Relaxed structures from a DFT study of an O vacancy holding one H in amorphous Ga-Zn oxide (Ga:Zn = 1:1)

They can include metastable forms and reference structures, such as a clean host or a free molecule. Learned potentials proposed many of the starting structures, and made any amorphous part.

A periodic cell (Ga36HO89Zn36, charge +1), relaxed in r2SCAN:
162
Lattice="12.6629 0 0 0 12.6629 0 0 0 12.6629" pbc="T T T"
Zn 4.19 6.547 0.004
Ga 1.337 5.205 0.11
O 12.015 12.047 0.106
O 6.552 1.574 0.343
O 1.004 7.01 0.268
O 9.261 0.892 0.443
Ga 3.629 9.959 0.441
Ga 0.568 10.67 0.356
Zn 7.65 12.488 0.398
Zn 2.326 0.489 0.483
O 3.517 2 0.532
O 2.306 11.209 0.53
Ga 10.865 0.444 1.17
O 7.986 3.792 1.226
Ga 12.314 7.875 1.164
O 11.858 2.008 1.269
O 0.437 4.201 1.43
O 8.857 6.422 1.44
Ga 6.979 6.372 1.506
Ga 9.536 4.655 1.566
Ga 7.743 9.504 1.55
O 0.365 9.495 1.743
O 7.113 11.215 1.724
O 4.241 6.52 2.011
O 6.562 8.154 2.048
Zn 6.837 2.585 2.136
O 3.755 9.367 2.136
O 1.382 0.624 2.2
Ga 3.813 2.27 2.342
O 5.133 3.501 2.333
Ga 0.653 2.382 2.441
O 11.573 6.933 2.496
O 9.319 9.193 2.546
O 10.459 12.203 2.708
Ga 4.875 8.08 2.791
O 4.282 0.515 2.855
O 10.536 4.296 3.007
Zn 12.295 5.211 3.026
Zn 1.882 9.375 2.966
O 2.344 3.047 3.074
Ga 4.69 5.093 3.122
Zn 6.051 12.243 3.065
O 6.527 5.61 3.157
Zn 9.798 7.319 3.168
Ga 2.588 12.648 3.437
O 7.306 1.188 3.461
Ga 10.124 10.534 3.497
Zn 9.069 0.415 3.796
O 2.507 10.89 4
O 12.583 2.546 4.164
O 1.393 8.15 4.372
Zn 10.22 3.255 4.574
O 8.941 6.456 4.628
O 4.782 8.304 4.61
O 11.489 10.045 4.62
O 5.94 11.074 4.582
O 3.723 5.28 4.653
Ga 7.585 5.29 4.675
O 8.907 11.308 4.696
Zn 1.609 3.51 4.84
O 0.649 5.299 4.802
Zn 4.245 10.271 4.845
O 8.12 3.54 4.875
Zn 2.308 6.564 5.046
O 2.251 0.652 5.12
Ga 6.937 2.128 5.095
O 10.229 1.332 5.215
O 5.196 2.554 5.165
Ga 12.48 8.572 5.171
Zn 12.36 1.067 5.259
O 11.215 7.281 5.463
Ga 7.448 10.548 5.513
O 7.67 8.711 5.704
Ga 6.087 7.748 5.832
Zn 1.774 11.476 5.79
Zn 3.809 1.423 5.93
O 6.436 5.932 6.012
Zn 4.438 4.181 6.084
Ga 11.981 5.704 6.051
O 11.006 4.138 6.184
Zn 9.272 7.516 6.234
O 0.068 12.21 6.337
O 7.568 0.978 6.436
O 2.661 3.144 6.42
Zn 11.342 10.815 6.43
O 3.271 10.504 6.57
Ga 9.388 0.751 6.756
O 2.468 7.091 6.962
O 12.606 9.26 6.964
O 4.594 0.289 7.278
O 7.181 11.039 7.271
O 5.357 8.278 7.449
Zn 3.354 8.721 7.369
O 10.034 11.837 7.427
Ga 10.141 3.855 7.721
O 8.591 4.816 7.718
Ga 6.37 12.649 7.668
O 5.192 3.948 7.812
Zn 6.665 5.076 7.839
O 12.2 6.195 7.822
H 8.864 5.754 7.864
Zn 0.571 0.163 8.109
O 0.297 2.141 8.052
Ga 1.876 3.06 8.054
O 9.697 2.063 8.168
Ga 3.733 11.396 8.17
Ga 12.487 7.978 8.281
Zn 6.594 9.598 8.508
Ga 2.304 6.35 8.604
O 2.32 12.412 8.819
O 1.645 4.663 8.891
Ga 9.404 7.745 8.868
Zn 5.11 2.476 8.997
Zn 5.263 7.008 8.96
O 6.615 1.219 9.078
O 3.17 9.694 9.09
O 5.394 11.267 9.096
Zn 10.345 11.535 9.226
Zn 8.124 2.236 9.374
Zn 11.539 2.155 9.361
O 3.101 2.518 9.39
O 10.829 4.215 9.434
O 11.097 8.531 9.383
O 8.191 8.96 9.533
O 11.919 12.648 9.535
Zn 12.584 5.185 9.628
O 6.792 5.985 9.582
O 1.046 7.365 9.588
O 3.742 6.186 9.696
O 5.734 8.523 10.139
Ga 2.78 0.875 10.172
Zn 3.414 4.372 10.462
Ga 4.18 9.299 10.527
O 9.281 6.575 10.694
O 8.258 3.533 10.792
Ga 9.672 4.785 10.815
Ga 5.644 11.912 10.795
O 5.192 3.407 10.912
O 10.198 10.754 10.887
O 4.455 0.654 10.978
Zn 7.191 7.55 10.961
Ga 11.376 9.364 11.029
Zn 6.52 4.773 11.061
Zn 8.337 10.213 11.051
O 7.378 11.858 11.245
Ga 12.37 0.396 11.261
O 11.449 2.002 11.272
Zn 1.505 8.063 11.335
O 1.479 0.824 11.429
O 0.257 4.481 11.44
O 0.476 9.773 11.394
O 4.723 10.611 11.788
O 3.366 8.386 12.002
Ga 5.008 2.049 12.147
O 3.06 5.06 12.247
Zn 8.397 2.478 12.487
Ga 11.911 3.326 12.549
O 10.347 4.395 12.538
O 6.247 6.216 12.457
Zn 9.433 7.439 12.516
O 11.09 8.315 12.51
O 8.047 8.863 12.467

A periodic cell (Ga36HO89Zn36, charge +1), relaxed in HSE06:
162
Lattice="12.6629 0 0 0 12.6629 0 0 0 12.6629" pbc="T T T"
Zn 4.182 6.546 0.014
Ga 1.328 5.205 0.109
O 12.022 12.047 0.105
O 6.555 1.577 0.339
O 0.995 7.006 0.263
O 9.274 0.877 0.425
Ga 3.616 9.951 0.436
Ga 0.564 10.665 0.356
Zn 7.651 12.489 0.388
Zn 2.342 0.481 0.475
O 3.535 1.995 0.519
O 2.299 11.198 0.529
Ga 10.868 0.439 1.167
O 8.002 3.773 1.238
Ga 12.312 7.873 1.16
O 11.866 1.997 1.272
O 0.436 4.193 1.423
O 8.849 6.412 1.435
Ga 6.975 6.385 1.505
Ga 9.536 4.654 1.568
Ga 7.745 9.506 1.551
O 0.366 9.487 1.736
O 7.12 11.215 1.72
O 4.252 6.524 2.016
O 6.563 8.16 2.048
Zn 6.825 2.587 2.133
O 3.749 9.351 2.123
O 1.406 0.627 2.192
Ga 3.808 2.272 2.325
O 5.124 3.502 2.344
Ga 0.659 2.369 2.442
O 11.571 6.925 2.483
O 9.317 9.201 2.546
O 10.458 12.2 2.705
O 4.289 0.522 2.835
Ga 4.878 8.085 2.79
O 10.532 4.29 3.006
Zn 12.291 5.202 3.024
Zn 1.877 9.373 2.973
O 2.346 3.047 3.058
Ga 4.688 5.097 3.123
O 6.524 5.609 3.147
Zn 6.058 12.244 3.066
Zn 9.798 7.321 3.154
Ga 2.606 12.648 3.425
O 7.311 1.197 3.468
Ga 10.123 10.536 3.498
Zn 9.068 0.407 3.8
O 2.52 10.893 3.986
O 12.606 2.529 4.16
O 1.377 8.15 4.378
Zn 10.17 3.289 4.59
O 8.934 6.465 4.614
O 4.8 8.317 4.603
O 11.481 10.039 4.619
O 5.946 11.085 4.589
O 3.729 5.289 4.652
Ga 7.576 5.309 4.666
O 8.905 11.304 4.694
Zn 1.611 3.493 4.834
O 0.643 5.289 4.809
Zn 4.252 10.276 4.849
O 8.103 3.559 4.878
O 2.286 0.648 5.103
Ga 6.943 2.131 5.098
Zn 2.292 6.557 5.056
O 10.216 1.344 5.219
O 5.208 2.554 5.174
Ga 12.467 8.568 5.178
Zn 12.306 1.063 5.252
O 11.214 7.271 5.464
Ga 7.448 10.556 5.521
O 7.663 8.724 5.72
Ga 6.086 7.762 5.839
Zn 1.789 11.495 5.771
Zn 3.825 1.419 5.931
O 6.448 5.953 6.009
Zn 4.431 4.17 6.082
Ga 11.979 5.7 6.053
O 10.994 4.144 6.192
Zn 9.265 7.511 6.231
O 0.08 12.218 6.331
O 7.576 0.987 6.438
O 2.659 3.137 6.423
Zn 11.357 10.82 6.428
O 3.272 10.511 6.57
Ga 9.388 0.753 6.761
O 2.465 7.097 6.967
O 12.583 9.247 6.969
O 4.604 0.282 7.278
O 7.185 11.052 7.275
Zn 3.349 8.729 7.372
O 10.047 11.848 7.428
O 5.35 8.28 7.451
Ga 10.149 3.85 7.732
O 8.594 4.794 7.742
Ga 6.374 12.657 7.67
O 5.202 3.957 7.807
Zn 6.669 5.09 7.828
O 12.197 6.192 7.818
H 8.863 5.727 7.882
Zn 0.577 0.172 8.109
O 0.307 2.145 8.066
Ga 1.881 3.062 8.056
O 9.706 2.061 8.171
Ga 3.736 11.4 8.165
Ga 12.466 7.97 8.284
Zn 6.592 9.598 8.505
Ga 2.287 6.349 8.598
O 2.333 12.426 8.81
O 1.634 4.663 8.877
Ga 9.393 7.726 8.893
Zn 5.117 2.494 8.998
Zn 5.25 7.017 8.975
O 6.622 1.231 9.067
O 3.164 9.706 9.089
O 5.388 11.263 9.096
Zn 10.365 11.551 9.23
Zn 8.133 2.238 9.372
Zn 11.547 2.151 9.371
O 3.103 2.526 9.392
O 10.831 4.208 9.44
O 11.088 8.514 9.397
O 8.176 8.943 9.544
O 11.933 12.655 9.547
Zn 12.584 5.183 9.631
O 6.782 5.994 9.578
O 1.035 7.365 9.581
O 3.725 6.183 9.68
O 5.715 8.532 10.144
Ga 2.792 0.881 10.165
Zn 3.42 4.38 10.467
Ga 4.168 9.314 10.524
O 9.283 6.555 10.702
O 8.266 3.527 10.798
Ga 9.68 4.771 10.824
Ga 5.636 11.902 10.792
O 5.198 3.413 10.916
O 10.196 10.741 10.876
O 4.466 0.657 10.966
Zn 7.17 7.561 10.964
Ga 11.37 9.357 11.032
Zn 6.532 4.778 11.057
Zn 8.339 10.206 11.054
O 7.363 11.842 11.246
Ga 12.39 0.4 11.269
O 11.478 2.003 11.282
Zn 1.496 8.061 11.331
O 1.498 0.808 11.421
O 0.247 4.486 11.448
O 0.464 9.767 11.401
O 4.701 10.619 11.787
O 3.358 8.392 11.992
Ga 5.019 2.045 12.135
O 3.048 5.066 12.248
Zn 8.406 2.473 12.499
O 10.348 4.381 12.544
O 6.246 6.218 12.462
Zn 9.432 7.433 12.513
O 11.087 8.311 12.511
O 8.048 8.858 12.473
Ga 11.917 3.326 12.562
